Relaxed structures: Fm-3m Ag(111) on R-3 MgPSe3(0001)

19 cells of Ag(111) on 4 of MgPSe3(0001), with [32-5] along [1-210]; the film is strained by +1.6% and +1.6% in the plane and −1.1% along its normal. The learned potential PET-MAD placed the film on the substrate, for up to three pairs of terminations. DFT then relaxed up to 6 Å on each side of the interface, with the rest of the substrate held and the rest of the film rigid, and the same atoms of each slab alone.

The interface (Ag95Mg24P24Se72), relaxed in r2SCAN+rVV10:
215
Lattice="12.7836 0 0 -6.3918 11.0709 0 0 0 43.2" pbc="T T F"
Se 4.251 0.018 7.142
Se 10.643 0.018 7.142
Se 1.085 1.837 7.141
Se 7.476 1.837 7.141
Se 4.244 3.675 7.142
Se 10.636 3.675 7.142
Se 1.055 5.553 7.142
Se 7.447 5.553 7.142
Se -2.111 7.373 7.141
Se 4.281 7.373 7.141
Se 1.048 9.21 7.142
Se 7.44 9.21 7.142
P 3.195 1.844 7.744
P 9.586 1.844 7.744
P -0.001 7.38 7.744
P 6.39 7.38 7.744
Mg -0.004 3.691 8.848
Mg 6.388 3.691 8.848
Mg -3.199 9.227 8.848
Mg 3.192 9.227 8.848
Mg 6.388 0.001 8.866
Mg 12.78 0.001 8.866
Mg 3.192 5.537 8.866
Mg 9.584 5.537 8.866
P 3.195 1.847 9.957
P 9.587 1.847 9.957
P -0.001 7.382 9.957
P 6.391 7.382 9.957
Se 2.148 0.017 10.563
Se 8.54 0.017 10.563
Se 5.304 1.856 10.566
Se 11.695 1.856 10.566
Se 2.131 3.669 10.562
Se 8.523 3.669 10.562
Se -1.048 5.552 10.563
Se 5.344 5.552 10.563
Se 2.108 7.391 10.566
Se 8.499 7.391 10.566
Se -1.064 9.204 10.562
Se 5.327 9.204 10.562
Se 1.035 1.837 13.85
Se 7.427 1.837 13.85
Se -2.122 3.72 13.85
Se 4.269 3.72 13.85
Se 1.087 5.513 13.85
Se 7.479 5.513 13.85
Se -2.161 7.373 13.85
Se 4.231 7.373 13.85
Se -5.318 9.256 13.85
Se 1.073 9.256 13.85
Se -2.109 11.049 13.85
Se 4.283 11.049 13.85
P 0 0 14.454
P 6.392 0 14.454
P -3.196 5.535 14.454
P 3.196 5.535 14.454
Mg 3.196 1.845 15.537
Mg 9.588 1.845 15.537
Mg 0 7.381 15.537
Mg 6.392 7.381 15.537
Mg 0 3.69 15.587
Mg 6.392 3.69 15.587
Mg -3.196 9.226 15.587
Mg 3.196 9.226 15.587
P 0 0 16.669
P 6.392 0 16.669
P -3.196 5.535 16.669
P 3.196 5.535 16.669
Se 2.109 0.022 17.273
Se 8.501 0.022 17.273
Se 5.318 1.815 17.273
Se 11.71 1.815 17.273
Se 2.161 3.698 17.273
Se 8.553 3.698 17.273
Se -1.087 5.558 17.273
Se 5.305 5.558 17.273
Se 2.122 7.351 17.273
Se 8.514 7.351 17.273
Se -1.035 9.234 17.273
Se 5.357 9.234 17.273
Se 4.255 -0.001 20.537
Se 1.052 1.878 20.531
Se 4.277 3.701 20.53
Se 1.037 5.557 20.538
Se 10.632 0.017 20.581
Se 7.464 1.88 20.562
Se -2.129 3.703 20.578
Se 7.443 5.55 20.572
Se -2.133 7.409 20.585
Se 4.281 7.427 20.569
Se -5.311 9.223 20.565
Se 1.086 9.229 20.572
P -0.001 3.714 21.145
P 6.388 3.709 21.156
P -3.195 9.248 21.17
P 3.201 9.244 21.187
Mg 0 0.014 22.241
Mg 6.394 0.018 22.244
Mg 3.195 1.859 22.211
Mg 3.191 5.557 22.213
Mg 9.583 1.866 22.287
Mg -3.204 5.554 22.278
Mg -0.004 7.4 22.274
Mg 6.402 7.399 22.288
P 0.011 3.708 23.36
P 6.366 3.699 23.373
P 3.197 9.234 23.41
P -3.2 9.254 23.389
Se 2.147 3.71 23.948
Se 2.115 0.044 23.954
Se 8.515 0.016 24.021
Se 5.297 1.845 23.972
Se -1.044 1.865 24.01
Se 8.496 3.703 24.014
Se -1.049 5.549 24.017
Se 5.295 5.538 23.996
Se -4.258 7.395 24.031
Se 2.127 7.367 23.989
Se 5.336 9.243 24.032
Se -1.068 9.276 24.009
Ag 1.897 0.809 26.811
Ag 9.615 1.405 26.846
Ag 4.59 2.011 26.801
Ag -0.489 2.544 26.832
Ag 2.202 3.744 26.797
Ag 9.951 4.327 26.849
Ag 4.898 4.929 26.81
Ag -0.161 5.5 26.82
Ag 2.536 6.678 26.81
Ag 5.226 7.839 26.835
Ag 5.574 10.722 26.837
Ag 6.929 0.254 26.85
Ag 7.284 3.16 26.862
Ag 7.586 6.077 26.856
Ag -2.512 7.243 26.858
Ag 0.181 8.409 26.851
Ag -4.854 8.98 26.861
Ag 2.862 9.583 26.902
Ag -2.136 10.163 26.858
Ag 5.226 0.448 29.133
Ag 0.197 1.009 29.123
Ag 7.922 1.604 29.144
Ag 2.878 2.183 29.102
Ag 10.615 2.764 29.135
Ag 5.556 3.363 29.116
Ag 0.518 3.92 29.106
Ag 8.255 4.522 29.147
Ag 3.2 5.095 29.105
Ag -1.838 5.671 29.137
Ag 5.892 6.269 29.13
Ag 0.849 6.83 29.124
Ag 3.541 8 29.138
Ag -1.508 8.583 29.144
Ag 6.236 9.174 29.14
Ag -3.85 10.338 29.134
Ag 3.895 10.93 29.149
Ag -4.196 7.425 29.151
Ag 1.172 9.757 29.153
Ag 8.567 0.038 31.441
Ag 3.521 0.621 31.441
Ag 11.259 1.203 31.441
Ag 6.212 1.786 31.441
Ag 1.166 2.369 31.441
Ag 8.904 2.951 31.441
Ag 3.858 3.534 31.441
Ag -1.189 4.117 31.441
Ag 6.549 4.699 31.441
Ag 1.503 5.282 31.441
Ag 9.24 5.865 31.441
Ag 4.194 6.447 31.441
Ag -0.852 7.03 31.441
Ag 6.885 7.613 31.441
Ag 1.839 8.196 31.441
Ag -3.207 8.778 31.441
Ag 4.53 9.361 31.441
Ag -0.516 9.944 31.441
Ag -5.562 10.526 31.441
Ag 6.883 0.235 33.761
Ag 1.837 0.818 33.761
Ag 9.574 1.4 33.761
Ag 4.528 1.983 33.761
Ag -0.518 2.566 33.761
Ag 7.219 3.148 33.761
Ag 2.173 3.731 33.761
Ag 9.911 4.314 33.761
Ag 4.865 4.896 33.761
Ag -0.182 5.479 33.761
Ag 7.556 6.062 33.761
Ag 2.51 6.644 33.761
Ag -2.537 7.227 33.761
Ag 5.201 7.81 33.761
Ag 0.155 8.392 33.761
Ag -4.891 8.975 33.761
Ag 2.846 9.558 33.761
Ag -2.2 10.14 33.761
Ag 5.537 10.723 33.761
Ag 5.203 0.427 36.089
Ag 0.157 1.01 36.089
Ag 7.895 1.593 36.089
Ag 2.848 2.175 36.089
Ag 10.586 2.758 36.089
Ag 5.54 3.341 36.089
Ag 0.494 3.923 36.089
Ag 8.231 4.506 36.089
Ag 3.185 5.089 36.089
Ag -1.861 5.671 36.089
Ag 5.876 6.254 36.089
Ag 0.83 6.837 36.089
Ag -4.216 7.419 36.089
Ag 3.521 8.002 36.089
Ag -1.525 8.585 36.089
Ag 6.213 9.168 36.089
Ag 1.166 9.75 36.089
Ag -3.88 10.333 36.089
Ag 3.858 10.915 36.089

The strained slab of Fm-3m Ag(111) alone (Ag95), relaxed in r2SCAN+rVV10:
95
Lattice="12.7836 0 0 -6.3918 11.0709 0 0 0 22.4" pbc="T T F"
Ag 6.912 0.25 6.56
Ag 1.863 0.831 6.559
Ag 9.601 1.416 6.559
Ag 4.554 1.999 6.558
Ag -0.491 2.582 6.561
Ag 7.246 3.165 6.559
Ag 2.2 3.745 6.559
Ag 9.938 4.33 6.559
Ag 4.891 4.912 6.56
Ag -0.154 5.497 6.559
Ag 7.583 6.078 6.558
Ag 2.536 6.66 6.557
Ag -2.51 7.242 6.557
Ag 5.228 7.824 6.559
Ag 0.18 8.408 6.555
Ag -4.865 8.99 6.559
Ag 2.87 9.573 6.559
Ag -2.173 10.154 6.558
Ag 5.563 10.739 6.56
Ag 5.227 0.444 8.883
Ag 0.182 1.026 8.885
Ag 7.919 1.609 8.884
Ag 2.873 2.193 8.885
Ag 10.611 2.775 8.885
Ag 5.564 3.357 8.884
Ag 0.52 3.942 8.885
Ag 8.255 4.523 8.883
Ag 3.209 5.106 8.883
Ag -1.834 5.689 8.884
Ag 5.902 6.27 8.885
Ag 0.858 6.859 8.884
Ag -4.19 7.436 8.884
Ag 3.548 8.019 8.883
Ag -1.5 8.6 8.883
Ag 6.238 9.184 8.885
Ag 1.188 9.763 8.886
Ag -3.855 10.349 8.884
Ag 3.882 10.932 8.884
Ag 8.591 0.054 11.198
Ag 3.545 0.637 11.198
Ag 11.282 1.22 11.198
Ag 6.236 1.802 11.198
Ag 1.19 2.385 11.198
Ag 8.927 2.968 11.198
Ag 3.881 3.55 11.198
Ag -1.165 4.133 11.198
Ag 6.572 4.716 11.198
Ag 1.526 5.299 11.198
Ag 9.264 5.881 11.198
Ag 4.218 6.464 11.198
Ag -0.829 7.047 11.198
Ag 6.909 7.629 11.198
Ag 1.863 8.212 11.198
Ag -3.183 8.795 11.198
Ag 4.554 9.377 11.198
Ag -0.492 9.96 11.198
Ag -5.538 10.543 11.198
Ag 6.907 0.251 13.518
Ag 1.86 0.834 13.518
Ag 9.598 1.417 13.518
Ag 4.552 1.999 13.518
Ag -0.494 2.582 13.518
Ag 7.243 3.165 13.518
Ag 2.197 3.747 13.518
Ag 9.934 4.33 13.518
Ag 4.888 4.913 13.518
Ag -0.158 5.495 13.518
Ag 7.579 6.078 13.518
Ag 2.533 6.661 13.518
Ag -2.513 7.243 13.518
Ag 5.224 7.826 13.518
Ag 0.178 8.409 13.518
Ag -4.868 8.991 13.518
Ag 2.87 9.574 13.518
Ag -2.176 10.157 13.518
Ag 5.561 10.739 13.518
Ag 5.227 0.444 15.845
Ag 0.181 1.026 15.845
Ag 7.918 1.609 15.845
Ag 2.872 2.192 15.845
Ag 10.609 2.774 15.845
Ag 5.563 3.357 15.845
Ag 0.517 3.94 15.845
Ag 8.255 4.522 15.845
Ag 3.208 5.105 15.845
Ag -1.838 5.688 15.845
Ag 5.9 6.27 15.845
Ag 0.854 6.853 15.845
Ag -4.193 7.436 15.845
Ag 3.545 8.018 15.845
Ag -1.501 8.601 15.845
Ag 6.236 9.184 15.845
Ag 1.19 9.767 15.845
Ag -3.856 10.349 15.845
Ag 3.881 10.932 15.845
